Relaxed structures from a DFT study of these cases:
- B on Si's site with added H near the interface of SiO2 on Si(001)
- B on Si's site near the interface of SiO2 on Si(001)

They can include metastable forms and reference structures, such as a clean host or a free molecule. Learned potentials proposed many of the starting structures, and made any amorphous part.

A periodic cell (BH7O86Si165), relaxed in HSE06:
259
Lattice="12.1738 0 0 0 12.1738 0 -0.3008 0.1299 29.8115" pbc="T T T"
O 0.968 8.334 0.037
O 5.982 6.087 0.134
Si 9.37 11.268 0.136
O 3.821 1.384 0.255
Si 2.463 8.959 0.422
O 10.432 10.121 0.518
Si 2.27 0.928 0.572
Si 4.492 5.565 0.65
Si 5.301 1.922 0.724
Si 7.468 6.63 0.7
Si 11.726 7.69 0.659
Si 7.13 10.577 0.661
Si 11.91 3.918 0.771
Si 9.564 3.302 0.932
O 9.868 0.336 1.025
Si 2.33 10.987 1.708
Si 3.523 7.349 1.839
Si 6.121 0.084 1.955
Si 1.12 2.441 1.977
Si 12.103 5.882 2.011
Si 7.212 8.601 1.96
Si 10.915 9.444 1.952
Si 4.827 3.746 2.081
Si 8.418 4.982 2.067
Si 9.662 1.408 2.244
Si 0.524 10.423 3.189
Si 4.18 11.565 3.169
Si 2.926 3.152 3.331
Si 1.771 6.651 3.277
Si 5.329 8.018 3.258
Si 6.644 4.293 3.43
Si 10.252 5.567 3.413
Si 9.046 9.103 3.358
Si 7.809 0.696 3.461
Si 11.585 1.789 3.471
Si 3.55 1.23 4.575
Si 1.132 8.556 4.562
Si 4.757 9.809 4.648
Si 10.877 3.688 4.712
Si 2.369 4.927 4.737
Si 5.995 6.189 4.658
Si 8.446 10.971 4.694
Si -0.045 12.116 4.742
Si 7.206 2.491 4.809
Si 9.656 7.353 4.785
Si 1.784 0.621 6.028
Si 5.332 1.84 6.035
Si 11.528 7.981 6.036
Si 2.935 9.163 5.988
Si 6.598 10.372 6.03
Si 9.063 3.086 6.098
Si 0.523 4.316 6.058
Si 4.204 5.54 6.052
Si 7.802 6.744 6.077
Si 10.265 11.571 6.067
Si 9.676 1.247 7.416
Si 1.145 2.465 7.376
Si 4.778 3.686 7.389
Si 8.424 4.915 7.435
Si -0.07 6.144 7.403
Si 3.568 7.361 7.391
Si 7.207 8.564 7.428
Si 10.88 9.766 7.428
Si 2.36 10.977 7.386
Si 5.984 12.199 7.39
Si 7.823 0.645 8.735
Si 2.959 3.088 8.741
Si 11.502 1.883 8.761
Si 6.588 4.286 8.776
Si 10.273 5.531 8.76
Si 1.754 6.735 8.757
Si 5.388 7.941 8.782
Si 9.049 9.149 8.784
Si 0.531 10.408 8.757
Si 4.17 11.573 8.758
Si -0.076 0.066 10.115
Si 3.566 1.256 10.088
Si 7.238 2.466 10.11
Si 10.917 3.722 10.133
Si 2.376 4.904 10.113
Si 9.642 7.309 10.147
Si 1.117 8.565 10.088
Si 4.774 9.763 10.128
Si 8.432 11.004 10.1
Si 5.963 6.101 10.162
Si 5.4 1.848 11.438
Si 10.255 11.636 11.448
Si 1.747 0.677 11.469
Si 9.069 3.109 11.457
Si 0.584 4.343 11.506
Si 7.813 6.679 11.505
Si 11.488 7.932 11.463
Si 2.934 9.128 11.45
Si 6.605 10.397 11.456
Si 4.129 5.527 11.556
Si 2.321 10.971 12.745
Si 9.68 1.304 12.812
Si 4.829 3.648 12.832
Si 7.148 8.537 12.776
Si 10.819 9.775 12.751
Si 6 12.225 12.823
Si 1.183 2.501 12.873
Si 8.48 4.872 12.905
Si 0.103 6.2 12.88
Si 3.359 7.33 12.924
B 1.643 6.951 14.019
Si 10.413 5.538 14.145
Si 5.302 7.96 14.127
Si 8.967 9.189 14.091
Si 0.499 10.318 14.066
Si 4.143 11.528 14.106
Si 7.838 0.74 14.159
Si 11.502 1.905 14.195
Si 3.086 2.933 14.245
Si 6.605 4.221 14.265
H 2.023 5.873 14.818
Si 5.99 6.17 15.445
Si 9.719 7.395 15.393
Si 1.116 8.421 15.368
Si 8.382 11.051 15.427
Si -0.095 12.155 15.395
Si 4.784 9.77 15.527
Si 3.596 1.043 15.631
Si 10.914 3.723 15.602
Si 7.152 2.385 15.741
Si 2.599 4.67 15.729
Si 7.95 6.6 16.624
Si 2.82 9.272 16.723
Si 10.314 11.39 16.694
Si 11.335 8.409 16.762
Si 6.447 10.919 16.753
Si 1.768 12.207 16.796
Si 8.885 3.566 16.87
Si 0.655 4.237 16.94
Si 5.544 1.027 16.992
Si 4.393 5.542 17.026
O 8.284 5.072 17.106
O 10.848 9.912 17.139
O 2.253 10.713 17.237
O 0.479 5.694 17.629
H 4.901 4.314 17.705
O 7.84 7.628 17.885
H 10.074 12.212 17.909
O 3.066 8.344 18.073
O 1.313 0.648 18.234
O 0.986 3.211 18.156
O 6.884 10.158 18.153
O 11.423 7.803 18.28
O 9.231 3.121 18.408
Si 4.156 7.28 18.634
Si 11.749 6.329 18.807
Si 7.027 8.678 18.793
O 5.534 8.079 18.935
Si 1.581 2.005 19.046
O 10.403 5.461 18.956
Si 4.6 1.316 19.199
O 3.189 2.165 19.221
Si 9.69 4.154 19.577
O 4.306 12.001 19.811
O 3.733 6.712 20.117
O 5.616 2.101 20.186
O 0.41 6.353 20.167
O 7.827 8.821 20.185
O 0.783 1.923 20.45
O 8.437 4.658 20.436
O 10.78 3.398 20.46
H 2.12 11.001 20.624
O 6.096 5.738 20.788
O 10.577 0.865 21.136
O 7.99 1.446 21.085
H 2.413 7.955 21.082
O 8.719 11.134 21.138
Si 3.455 11.384 21.073
Si 11.533 2.179 21.172
Si 4.72 6.353 21.375
Si 6.545 2.018 21.506
Si 7.288 4.926 21.514
Si 8.114 9.687 21.521
Si 0.535 6.965 21.65
Si 9.105 0.429 21.66
O 1.713 8.062 21.73
O 4.203 10.099 21.703
O 6.732 3.516 22.079
O 11.324 7.672 22.053
O 3.354 0.355 22.215
O 5.05 7.695 22.198
O 4.024 5.226 22.292
O 6.716 9.806 22.305
O 9.18 9.008 22.502
O 5.858 1.09 22.649
O 0.786 5.702 22.626
Si 5.233 9.249 22.596
O 11.769 2.647 22.7
O 7.777 5.814 22.775
Si 4.334 1.143 23.221
O 3.893 2.689 23.178
O 9.969 4.564 23.205
Si 10.381 8.234 23.22
O 9.037 0.529 23.275
Si 3.883 4.24 23.566
Si 11.008 3.506 23.84
Si 8.957 5.638 23.867
O 9.738 7.027 24.092
Si 1.081 5.32 24.157
O 11.258 9.152 24.228
O 4.996 9.414 24.196
O 2.466 4.528 24.263
O 11.302 0.241 24.483
Si 9.852 0.934 24.601
O 4.239 0.463 24.694
O 10.11 2.52 24.746
O -0.075 4.321 24.706
O 5.047 4.527 24.658
O 1.141 6.669 25.022
O 1.695 11.999 24.979
O 4.802 7.054 25.161
O 8.404 5.11 25.28
Si 5.433 8.508 25.47
O 7.055 8.505 25.635
Si 0.222 12.153 25.627
Si 11.173 9.37 25.839
Si 3.084 12.281 25.773
O 9.067 0.454 25.905
Si 4.947 5.609 25.858
O 9.586 9.414 26.121
O -0.246 10.741 26.301
Si 1.124 7.371 26.473
O 2.259 8.521 26.512
O 0.32 1.301 26.599
O 11.869 8.128 26.628
Si 8.072 9.271 26.645
O 2.91 1.393 26.749
O 6.284 5.728 26.741
O 3.302 11.007 26.736
Si 7.758 5.076 26.754
O 3.686 5.214 26.764
O 7.47 10.763 26.835
O 4.808 8.986 26.887
O 7.471 3.559 27.211
Si 8.292 12.105 27.201
Si 3.313 9.484 27.266
Si 1.562 1.923 27.482
O 1.754 3.544 27.639
O 1.399 6.199 27.575
O 7.293 1.049 27.777
Si 2.488 5 27.815
O 8.724 5.892 27.77
O 8.165 8.48 28.048
Si 7.295 2.525 28.43
O 9.33 11.735 28.381
Si 8.737 7.16 28.81
O 1.285 1.215 28.912
O 3.004 9.392 28.853
H -0.168 4.282 29.172
H 6.039 10.491 29.232
O 5.901 2.598 29.265
O 3.174 5.177 29.273
O 10.261 7.432 29.35
O 8.558 2.825 29.382

A periodic cell (BH7O86Si165), relaxed in HSE06:
259
Lattice="12.1738 0 0 0 12.1738 0 -0.3008 0.1299 29.8115" pbc="T T T"
O 0.968 8.332 0.038
O 5.982 6.083 0.136
Si 9.367 11.268 0.134
O 3.82 1.381 0.258
Si 2.464 8.955 0.424
O 10.428 10.119 0.516
Si 2.268 0.926 0.574
Si 5.3 1.917 0.727
Si 4.493 5.561 0.655
Si 7.467 6.627 0.704
Si 11.726 7.69 0.661
Si 7.127 10.574 0.659
Si 11.907 3.915 0.774
Si 9.562 3.298 0.934
O 9.864 0.333 1.026
Si 2.327 10.983 1.709
Si 3.52 7.344 1.842
Si 6.118 0.079 1.957
Si 1.116 2.437 1.98
Si 12.098 5.88 2.012
Si 7.208 8.598 1.961
Si 10.91 9.444 1.951
Si 4.824 3.741 2.085
Si 8.414 4.977 2.071
Si 9.658 1.404 2.247
Si 0.519 10.421 3.19
Si 4.176 11.561 3.172
Si 2.922 3.147 3.334
Si 1.766 6.648 3.279
Si 5.324 8.014 3.259
Si 6.639 4.288 3.435
Si 10.248 5.563 3.416
Si 9.042 9.099 3.357
Si 7.805 0.692 3.464
Si 11.58 1.785 3.474
Si 3.543 1.225 4.579
Si 1.124 8.553 4.563
Si 10.87 3.683 4.715
Si 2.36 4.923 4.739
Si 5.987 6.185 4.66
Si 4.75 9.805 4.651
Si 8.44 10.965 4.696
Si 12.122 12.111 4.745
Si 7.198 2.484 4.812
Si 9.649 7.35 4.786
Si 1.776 0.616 6.033
Si 5.324 1.833 6.04
Si 11.52 7.977 6.038
Si 2.926 9.16 5.99
Si 6.592 10.367 6.033
Si 9.055 3.081 6.1
Si 0.515 4.312 6.062
Si 4.195 5.535 6.054
Si 7.793 6.741 6.076
Si 10.257 11.563 6.069
Si 9.662 1.237 7.415
Si 1.136 2.461 7.38
Si 4.767 3.679 7.39
Si 8.412 4.911 7.433
Si 12.093 6.141 7.406
Si 3.557 7.357 7.392
Si 7.2 8.558 7.431
Si 10.872 9.76 7.434
Si 2.349 10.97 7.392
Si 5.971 12.189 7.397
Si 7.809 0.64 8.739
Si 2.95 3.082 8.746
Si 11.487 1.874 8.758
Si 6.575 4.286 8.775
Si 10.257 5.529 8.758
Si 1.744 6.731 8.761
Si 5.378 7.939 8.78
Si 9.041 9.14 8.79
Si 0.523 10.399 8.765
Si 4.157 11.563 8.768
Si -0.085 0.061 10.116
Si 3.554 1.248 10.095
Si 7.217 2.464 10.109
Si 10.894 3.712 10.121
Si 2.368 4.9 10.115
Si 1.107 8.556 10.101
Si 4.755 9.747 10.139
Si 8.417 10.996 10.102
Si 5.948 6.102 10.16
Si 9.637 7.302 10.158
Si 5.381 1.86 11.447
Si 10.243 11.63 11.444
Si 1.734 0.669 11.478
Si 9.044 3.11 11.452
Si 0.565 4.312 11.482
Si 7.794 6.681 11.506
Si 11.492 7.889 11.482
Si 2.928 9.086 11.476
Si 6.587 10.396 11.458
Si 4.122 5.529 11.561
Si 10.803 9.755 12.735
Si 2.322 10.953 12.738
Si 5.992 0.06 12.818
Si 9.663 1.304 12.801
Si 4.789 3.653 12.845
Si 7.122 8.539 12.782
Si 1.188 2.502 12.872
Si 8.447 4.871 12.905
Si 0.122 6.14 12.888
Si 3.302 7.282 12.969
Si 0.494 10.297 14.049
Si 10.399 5.505 14.118
B 1.686 6.663 14.133
Si 5.274 7.941 14.135
Si 8.953 9.192 14.089
Si 4.114 11.605 14.104
Si 7.826 0.751 14.159
Si 11.485 1.916 14.169
Si 3.015 3.099 14.287
Si 6.566 4.243 14.271
Si 0.922 8.238 15.196
Si 2.354 5.12 15.382
Si 9.696 7.37 15.356
Si 8.405 11.069 15.427
Si -0.104 12.161 15.359
Si 5.944 6.175 15.498
Si 4.879 9.849 15.474
Si 3.578 1.147 15.617
Si 10.905 3.72 15.604
Si 7.139 2.405 15.734
H 2.267 8.463 16.036
Si 7.937 6.598 16.62
Si 1.754 0.106 16.743
Si 10.34 11.39 16.687
Si 0.7 4.327 16.828
Si 11.285 8.371 16.773
Si 6.493 10.963 16.772
Si 8.88 3.568 16.862
Si 4.157 5.637 16.91
Si 3.109 9.466 16.913
Si 5.533 1.057 16.988
O 8.279 5.076 17.107
O 10.875 9.902 17.097
O 2.172 10.731 17.151
H 4.514 4.365 17.607
O 0.432 5.7 17.654
O 7.918 7.671 17.852
H 10.111 12.188 17.919
O 1.146 3.251 17.978
O 1.323 0.681 18.203
O 3.201 8.551 18.245
O 6.855 10.149 18.163
O 11.396 7.809 18.298
O 9.22 3.124 18.403
Si 4.186 7.29 18.648
Si 11.711 6.326 18.828
Si 7.073 8.668 18.788
O 5.621 7.982 18.941
Si 1.61 2.069 18.968
O 10.347 5.494 18.978
Si 4.609 1.321 19.201
O 3.21 2.176 19.227
Si 9.653 4.167 19.573
O 4.301 11.998 19.794
O 3.74 6.715 20.119
O 5.632 2.086 20.196
O 0.384 6.352 20.18
O 7.878 8.827 20.174
O 0.767 2.027 20.351
O 8.394 4.642 20.433
O 10.749 3.431 20.462
H 2.123 11.003 20.627
O 6.08 5.723 20.812
O 10.6 0.887 21.109
O 8.006 1.451 21.093
Si 11.539 2.217 21.133
H 2.409 7.962 21.066
O 8.748 11.141 21.119
Si 3.46 11.391 21.07
Si 4.712 6.356 21.389
Si 6.557 2.008 21.518
Si 7.271 4.913 21.534
Si 8.139 9.697 21.513
Si 9.134 0.435 21.646
Si 0.535 6.97 21.657
O 1.711 8.07 21.716
O 4.213 10.108 21.701
O 6.726 3.502 22.106
O 11.328 7.678 22.069
O 3.361 0.364 22.209
O 5.052 7.703 22.198
O 4.004 5.238 22.307
O 6.727 9.811 22.274
O 9.19 9.027 22.515
O 0.803 5.711 22.632
Si 5.247 9.258 22.589
O 5.868 1.073 22.655
O 11.792 2.666 22.667
O 7.775 5.807 22.785
Si 4.343 1.141 23.223
O 3.909 2.689 23.181
O 9.978 4.572 23.196
Si 10.384 8.241 23.233
O 9.067 0.512 23.261
Si 3.884 4.239 23.575
Si 11.021 3.507 23.816
Si 8.963 5.636 23.87
O 9.732 7.032 24.096
Si 1.088 5.318 24.162
O 11.264 9.153 24.243
O 5.021 9.425 24.189
O 2.467 4.516 24.277
O 11.32 0.235 24.482
Si 9.87 0.928 24.591
O 4.243 0.459 24.694
O 10.125 2.514 24.716
O -0.072 4.318 24.698
O 5.05 4.532 24.661
O 1.146 6.665 25.032
O 1.706 11.993 24.985
O 4.809 7.063 25.154
O 8.418 5.101 25.284
Si 5.444 8.514 25.466
O 7.066 8.507 25.637
Si 0.233 12.152 25.633
Si 3.093 12.28 25.779
O 9.079 0.457 25.897
Si 4.953 5.62 25.856
Si 11.181 9.372 25.854
O 9.596 9.414 26.137
O -0.239 10.743 26.314
Si 1.132 7.371 26.48
O 2.269 8.521 26.511
O 0.329 1.304 26.598
O 11.879 8.129 26.639
O 6.293 5.741 26.734
Si 8.078 9.274 26.651
O 3.311 11.008 26.744
O 2.919 1.393 26.752
Si 7.763 5.079 26.755
O 3.694 5.227 26.767
O 7.477 10.768 26.829
O 4.816 8.99 26.883
O 7.466 3.568 27.218
Si 8.3 12.111 27.193
Si 3.322 9.483 27.269
Si 1.57 1.925 27.483
O 1.763 3.546 27.635
O 1.407 6.201 27.583
O 7.298 1.055 27.764
Si 2.496 5.001 27.817
O 8.727 5.898 27.77
O 8.161 8.484 28.055
Si 7.295 2.525 28.43
O 9.332 11.741 28.38
Si 8.736 7.163 28.814
O 1.287 1.219 28.912
O 3.01 9.385 28.855
H -0.17 4.277 29.175
H 6.035 10.489 29.231
O 5.901 2.59 29.267
O 3.18 5.17 29.276
O 8.558 2.821 29.382
O 10.261 7.434 29.351

A periodic cell (BH7O86Si165, charge -1, net moment 1 μB), relaxed in HSE06:
259
Lattice="12.1738 0 0 0 12.1738 0 -0.3008 0.1299 29.8115" pbc="T T T"
O 0.962 8.338 0.033
O 5.977 6.091 0.129
Si 9.364 11.271 0.138
O 3.815 1.39 0.247
Si 2.457 8.962 0.421
O 10.429 10.127 0.518
Si 2.265 0.932 0.571
Si 4.487 5.569 0.649
Si 5.294 1.927 0.721
Si 7.462 6.633 0.7
Si 11.72 7.694 0.66
Si 7.124 10.581 0.662
Si 11.905 3.923 0.77
Si 9.559 3.308 0.932
O 9.861 0.345 1.017
Si 2.325 10.991 1.706
Si 3.518 7.353 1.837
Si 6.115 0.09 1.953
Si 1.116 2.446 1.975
Si 12.098 5.886 2.011
Si 7.208 8.604 1.961
Si 10.91 9.449 1.953
Si 4.822 3.751 2.08
Si 8.413 4.987 2.067
Si 9.657 1.413 2.243
Si 0.52 10.427 3.19
Si 4.174 11.571 3.167
Si 2.921 3.157 3.33
Si 1.767 6.655 3.277
Si 5.324 8.022 3.258
Si 6.639 4.298 3.43
Si 10.248 5.572 3.414
Si 9.043 9.106 3.358
Si 7.804 0.701 3.459
Si 11.58 1.793 3.469
Si 3.545 1.236 4.574
Si 1.128 8.56 4.564
Si 4.75 9.815 4.646
Si 10.872 3.691 4.713
Si 2.365 4.931 4.738
Si 5.991 6.193 4.659
Si 8.441 10.976 4.694
Si 12.124 12.122 4.742
Si 7.202 2.496 4.807
Si 9.652 7.358 4.787
Si 1.78 0.627 6.028
Si 5.328 1.849 6.034
Si 11.525 7.985 6.038
Si 2.931 9.168 5.99
Si 6.591 10.378 6.027
Si 9.059 3.09 6.1
Si 0.519 4.32 6.059
Si 4.2 5.545 6.054
Si 7.798 6.747 6.078
Si 10.261 11.576 6.066
Si 5.981 0.034 7.386
Si 9.673 1.251 7.419
Si 1.144 2.47 7.379
Si 4.774 3.691 7.392
Si 8.419 4.918 7.438
Si -0.074 6.147 7.405
Si 3.564 7.365 7.394
Si 7.196 8.57 7.423
Si 10.877 9.773 7.428
Si 2.357 10.984 7.386
Si 7.819 0.65 8.737
Si 2.956 3.096 8.747
Si 11.5 1.89 8.764
Si 6.583 4.291 8.782
Si 10.268 5.535 8.762
Si 1.75 6.738 8.76
Si 5.384 7.944 8.785
Si 9.038 9.156 8.773
Si 0.529 10.416 8.758
Si 4.17 11.584 8.754
Si -0.072 0.075 10.12
Si 3.566 1.262 10.09
Si 7.235 2.469 10.115
Si 10.921 3.729 10.139
Si 2.372 4.909 10.123
Si 9.627 7.321 10.134
Si 1.112 8.571 10.086
Si 4.771 9.774 10.121
Si 8.43 11.007 10.099
Si 5.952 6.102 10.172
Si 5.398 1.851 11.446
Si 11.469 7.935 11.443
Si 2.941 9.126 11.441
Si 10.254 11.644 11.446
Si 1.751 0.69 11.479
Si 9.069 3.115 11.459
Si 0.579 4.361 11.52
Si 7.81 6.679 11.505
Si 6.605 10.392 11.454
Si 4.119 5.537 11.574
Si 10.82 9.781 12.742
Si 2.32 10.967 12.735
Si 9.686 1.312 12.815
Si 4.816 3.645 12.844
Si 7.135 8.529 12.782
Si 6.003 12.218 12.82
Si 1.202 2.519 12.886
Si 8.485 4.875 12.912
Si 0.106 6.244 12.867
Si 3.317 7.341 12.929
B 1.627 6.942 14.018
Si 10.428 5.548 14.135
Si 5.286 7.928 14.126
Si 8.966 9.189 14.08
Si 0.494 10.337 14.065
Si 4.156 11.481 14.094
Si 7.841 0.739 14.157
Si 11.51 1.923 14.194
Si 3.103 2.91 14.284
Si 6.607 4.217 14.263
H 1.966 5.973 14.753
Si 1.111 8.43 15.321
Si 9.727 7.403 15.384
Si 8.385 11.047 15.42
Si -0.091 12.171 15.389
Si 5.988 6.152 15.459
Si 4.789 9.737 15.525
Si 3.61 0.999 15.596
Si 10.963 3.746 15.601
Si 7.167 2.387 15.74
Si 2.715 4.516 15.881
Si 7.959 6.598 16.608
Si 11.356 8.417 16.74
Si 2.808 9.252 16.703
Si 6.447 10.91 16.744
Si 10.321 11.388 16.685
Si 1.783 12.192 16.786
Si 8.922 3.572 16.855
Si 5.541 1.023 16.976
Si 0.723 4.204 16.973
O 8.323 5.078 17.099
Si 4.479 5.453 17.103
O 10.853 9.913 17.143
O 2.256 10.696 17.241
O 0.518 5.676 17.636
H 5.211 4.408 17.883
O 7.834 7.616 17.883
H 10.071 12.211 17.899
O 3.067 8.307 18.043
O 6.893 10.154 18.148
O 1.33 0.644 18.223
O 0.867 3.203 18.262
O 11.44 7.791 18.255
O 9.257 3.122 18.4
Si 4.168 7.257 18.613
Si 11.78 6.323 18.79
Si 7.023 8.671 18.782
O 5.527 8.088 18.945
O 10.436 5.457 18.978
Si 1.558 1.991 19.061
Si 4.582 1.327 19.179
O 3.169 2.172 19.232
Si 9.714 4.147 19.573
O 4.299 12.011 19.806
O 3.735 6.716 20.114
O 5.602 2.105 20.178
O 0.434 6.377 20.16
O 7.822 8.814 20.181
O 8.453 4.649 20.433
O 0.782 1.854 20.482
O 10.779 3.374 20.478
H 2.121 10.987 20.62
O 6.107 5.744 20.786
O 7.977 1.437 21.081
H 2.425 7.959 21.082
O 8.706 11.127 21.148
Si 3.454 11.385 21.061
O 10.565 0.846 21.155
Si 11.533 2.152 21.181
Si 4.723 6.354 21.362
Si 6.533 2.02 21.491
Si 7.297 4.922 21.5
Si 8.109 9.673 21.515
Si 0.55 6.97 21.644
Si 9.088 0.423 21.664
O 4.211 10.104 21.696
O 1.743 8.049 21.754
O 6.732 3.516 22.068
O 11.343 7.685 22.053
O 3.345 0.347 22.215
O 5.047 7.689 22.203
O 4.033 5.221 22.282
O 6.719 9.79 22.316
O 9.181 8.997 22.496
O 5.848 1.096 22.643
O 0.776 5.699 22.621
Si 5.23 9.245 22.59
O 11.77 2.626 22.711
O 7.785 5.807 22.769
Si 4.324 1.142 23.212
O 3.879 2.687 23.18
O 9.976 4.556 23.207
Si 10.387 8.232 23.212
O 9.016 0.532 23.282
Si 3.884 4.242 23.556
Si 11.012 3.496 23.84
Si 8.963 5.633 23.86
Si 1.078 5.319 24.149
O 9.749 7.021 24.085
O 11.252 9.156 24.229
O 4.985 9.413 24.191
O 2.471 4.542 24.259
O 11.287 0.234 24.485
Si 9.84 0.935 24.601
O 4.23 0.464 24.688
O -0.068 4.312 24.705
O 5.046 4.524 24.654
O 10.109 2.519 24.754
O 1.129 6.67 25.017
O 1.684 12 24.975
O 4.796 7.053 25.161
O 8.408 5.113 25.278
Si 5.424 8.509 25.463
O 7.047 8.508 25.633
Si 0.212 12.153 25.625
Si 11.166 9.371 25.838
Si 3.075 12.282 25.765
O 9.058 0.457 25.909
Si 4.945 5.607 25.852
O 9.579 9.416 26.122
O -0.252 10.74 26.304
Si 1.117 7.371 26.467
O 2.251 8.522 26.505
O 0.312 1.302 26.596
O 11.862 8.128 26.627
Si 8.063 9.272 26.644
O 2.902 1.393 26.743
Si 7.757 5.077 26.748
O 6.282 5.727 26.734
O 3.292 11.008 26.728
O 3.686 5.21 26.762
O 7.461 10.764 26.834
O 4.799 8.988 26.882
O 7.47 3.56 27.206
Si 8.284 12.106 27.203
Si 3.304 9.485 27.26
Si 1.556 1.923 27.479
O 1.75 3.544 27.634
O 1.397 6.198 27.568
O 7.286 1.051 27.78
Si 2.486 5 27.811
O 8.719 5.894 27.768
O 8.156 8.48 28.045
Si 7.29 2.529 28.429
O 9.323 11.733 28.38
Si 8.73 7.162 28.811
O 2.995 9.394 28.847
O 1.279 1.216 28.909
H -0.175 4.287 29.17
H 6.039 10.495 29.23
O 5.894 2.606 29.26
O 3.17 5.18 29.269
O 10.255 7.438 29.347
O 8.553 2.831 29.38
